Relaxed point defects in Cu2SiZnTe2Se2 (C2)

Each is one defect in a periodic cell, named by the atoms that it adds and removes. Nearby atoms may have rearranged, and its site needn't be the most stable one. Unless it was free, the lattice is the bulk crystal's, which may come from another functional.

One Zn vacancy (Cu16Se16Si8Te16Zn7), relaxed in r2SCAN+rVV10:
63
Lattice="8.1937 0 -8.1164 -4.0968 11.318 4.0582 -4.115 22.6359 20.2769" pbc="T T T"
Cu 6.145 3.104 -6.087
Si 4.16 5.741 -4.065
Se 4.077 4.408 -2.128
Cu 2.048 3.114 -2.029
Zn 2.048 8.722 -2.029
Se 4.127 10.067 -1.978
Te 2.031 12.821 -0.052
Cu 4.082 5.683 -0.017
Si 4.091 11.362 -0.024
Te 2.026 7.18 0.071
Cu -0.005 11.286 0.14
Se -0.027 4.407 1.945
Se 4.063 10.066 1.926
Cu 2.002 8.822 2.039
Zn 2.056 14.394 2.023
Se -0.072 9.971 2.179
Te -2.071 7.291 3.829
Te 2.031 18.513 3.908
Cu -0.085 5.745 4.048
Si 0.032 11.345 3.984
Te -2.037 12.815 3.989
Cu 4.088 11.341 4.051
Te 2.055 12.864 4.117
Cu -2.031 8.733 5.933
Se -0.028 10.081 5.981
Se 4.053 15.761 6.012
Zn 2.044 20.056 6.035
Zn -2.058 14.383 6.05
Cu 2.045 14.446 6.095
Se 0.016 15.733 6.166
Cu -0.009 11.323 8.109
Si -0.009 17.045 8.109
Te -2.062 18.512 8.076
Te 2.044 18.512 8.142
Te -2.057 12.843 8.154
Cu -2.063 14.446 10.124
Se -0.034 15.733 10.053
Cu 2.076 20.14 10.121
Se -4.071 15.761 10.207
Zn -2.062 20.056 10.183
Se 0.015 21.384 10.235
Te -2.058 24.161 12.123
Si -4.106 17.044 12.168
Si -0.013 22.68 12.185
Te 2.048 24.139 12.213
Cu 0.067 28.381 12.17
Te -2.049 18.513 12.31
Se -0.049 21.385 14.139
Zn -2.057 25.701 14.226
Cu -2.084 20.051 14.344
Se -4.087 21.399 14.296
Se 0.009 27.043 14.274
Te -2.044 29.816 16.147
Te -6.17 24.182 16.16
Cu -4.1 28.319 16.236
Si -4.147 22.663 16.293
Te -2.078 24.133 16.288
Se -4.043 21.289 18.098
Zn -6.171 25.712 18.254
Se -4.095 27.044 18.346
Cu -4.11 22.604 20.137
Si -4.178 28.377 20.283
Te -6.141 29.927 20.506
